Relaxed point defects in Nb2N3 (Pnma)

Each is one defect in a periodic cell, named by the atoms that it adds and removes. Nearby atoms may have rearranged, and its site needn't be the most stable one. Unless it was free, the lattice is the bulk crystal's, which may come from another functional.

One Nb vacancy (N48Nb31), relaxed in r2SCAN:
79
Lattice="0 5.9773 8.1263 0 5.9773 -8.1263 -8.2305 -5.9773 0" pbc="T T T"
N -1.037 5.126 -7.716
N -5.794 0.747 -6.556
N -1.84 3.719 -5.652
Nb -3.945 3.705 -5.574
N -7.869 -0.779 -5.077
N -7.869 2.274 -5.077
N -5.118 2.235 -4.479
Nb -6.719 0.747 -4.249
Nb -1.573 5.233 -4.109
Nb -1.595 2.24 -4.037
Nb -6.627 3.74 -4.027
N -3.145 0.747 -3.652
N -3.122 3.725 -3.658
N -3.127 6.724 -3.643
N -0.378 6.724 -3.062
N -0.368 3.717 -3.001
Nb -4.29 5.198 -2.552
Nb -4.313 -0.757 -2.549
N -6.4 -0.736 -2.469
N -6.4 2.23 -2.469
Nb -4.313 2.251 -2.549
N -6.395 5.23 -2.48
N -2.267 2.237 -1.611
N -2.267 5.21 -1.64
N -2.267 8.239 -1.64
Nb -0.147 5.247 -1.535
Nb -0.147 8.202 -1.535
Nb -0.14 2.181 -1.443
N -4.473 6.724 -1.055
N -4.52 -2.242 -1.028
N -4.487 0.747 -1.008
N -4.52 3.737 -1.028
N -7.23 -2.246 -0.385
N -7.217 0.747 -0.391
N -7.23 3.741 -0.385
Nb -2.499 6.724 -0.078
Nb -5.705 -0.761 0.032
Nb -5.705 2.256 0.032
Nb -2.532 3.74 -0.046
Nb -2.532 9.709 -0.046
Nb -5.717 -3.789 0.068
Nb -2.431 0.747 0.065
Nb -5.717 5.283 0.068
N -1.037 2.346 0.41
N -0.988 5.244 0.387
N -0.988 8.205 0.387
N -3.762 -0.773 1.047
N -3.762 2.268 1.047
N -3.695 5.221 1.017
N -3.695 8.228 1.017
Nb -8.106 -2.351 1.542
Nb -8.086 0.747 1.52
Nb -8.106 3.845 1.542
N -5.972 -2.286 1.63
N -6.003 0.747 1.648
N -5.972 3.781 1.63
N -1.973 0.747 2.411
N -1.84 3.752 2.474
Nb -3.907 6.724 2.533
N -1.8 6.724 2.494
Nb -3.962 0.747 2.563
Nb -3.945 3.766 2.552
N -7.871 -0.763 3.023
N -7.871 2.257 3.023
N -5.118 5.237 3.647
N -5.103 -0.751 3.654
N -5.103 2.245 3.654
Nb -1.573 2.238 4.017
Nb -6.655 0.747 4.058
Nb -6.627 3.732 4.099
Nb -1.595 5.232 4.089
N -3.122 3.746 4.469
N -0.368 3.755 5.126
N -0.373 6.724 5.104
N -6.395 2.242 5.647
Nb -4.29 2.274 5.574
N -2.267 5.235 6.516
Nb -0.14 5.291 6.683
N -7.169 0.747 7.632

One N vacancy (N47Nb32), relaxed in r2SCAN:
79
Lattice="0 5.9773 8.1263 0 5.9773 -8.1263 -8.2305 -5.9773 0" pbc="T T T"
N -1.013 5.218 -7.722
Nb -0.055 6.724 -6.412
N -1.806 3.74 -5.665
Nb -3.966 3.729 -5.6
N -7.777 -0.727 -5.107
N -7.777 2.221 -5.107
N -5.159 2.201 -4.56
Nb -1.571 2.25 -4.073
Nb -1.614 5.216 -4.069
Nb -6.612 3.729 -3.9
Nb -6.589 0.747 -3.846
N -3.076 0.747 -3.654
N -3.132 3.741 -3.697
N -3.142 6.724 -3.713
N -0.385 3.729 -3.025
N -0.409 6.724 -3.029
Nb -4.298 -0.732 -2.616
Nb -4.298 2.227 -2.616
Nb -4.292 5.242 -2.608
N -6.405 -0.743 -2.36
N -6.405 2.238 -2.36
N -6.396 5.247 -2.326
N -2.279 2.242 -1.662
N -2.291 5.222 -1.653
N -2.291 8.227 -1.653
Nb -0.167 2.24 -1.475
Nb -0.213 5.237 -1.493
Nb -0.213 8.212 -1.493
N -4.479 -2.215 -1.08
N -4.471 0.747 -1.055
N -4.479 3.709 -1.08
N -4.46 6.724 -1.041
N -7.268 -2.222 -0.399
N -7.277 0.747 -0.39
N -7.268 3.716 -0.399
Nb -5.642 -3.65 -0.109
Nb -5.719 -0.729 -0.052
Nb -2.509 0.747 -0.132
Nb -5.719 2.224 -0.052
Nb -5.642 5.144 -0.109
Nb -2.529 3.723 -0.048
N -7.075 6.724 -0.02
Nb -2.52 6.724 -0.048
Nb -2.529 9.726 -0.048
N -1.013 2.253 0.405
N -1.016 5.218 0.414
N -1.016 8.231 0.414
N -3.725 -0.751 1.006
N -3.725 2.246 1.006
N -3.785 5.291 1.033
N -3.785 8.158 1.033
N -5.886 -2.27 1.487
Nb -8.022 -2.211 1.527
Nb -8.029 0.747 1.55
N -5.901 0.747 1.5
Nb -8.022 3.706 1.527
N -5.886 3.765 1.487
Nb -4.02 0.747 2.491
N -1.873 0.747 2.463
Nb -3.966 3.742 2.526
N -1.806 3.731 2.461
N -1.802 6.724 2.459
Nb -3.863 6.724 2.601
N -7.802 -0.751 3.038
N -7.802 2.245 3.038
N -5.164 -0.759 3.619
N -5.164 2.253 3.619
N -5.159 5.271 3.566
Nb -1.614 2.255 4.058
Nb -1.571 5.222 4.053
Nb -6.602 0.747 4.243
Nb -6.612 3.743 4.227
N -3.132 3.73 4.429
N -0.385 3.743 5.101
N -0.364 6.724 5.101
Nb -4.292 2.23 5.518
N -6.396 2.225 5.8
N -2.279 5.229 6.464
Nb -0.167 5.231 6.651
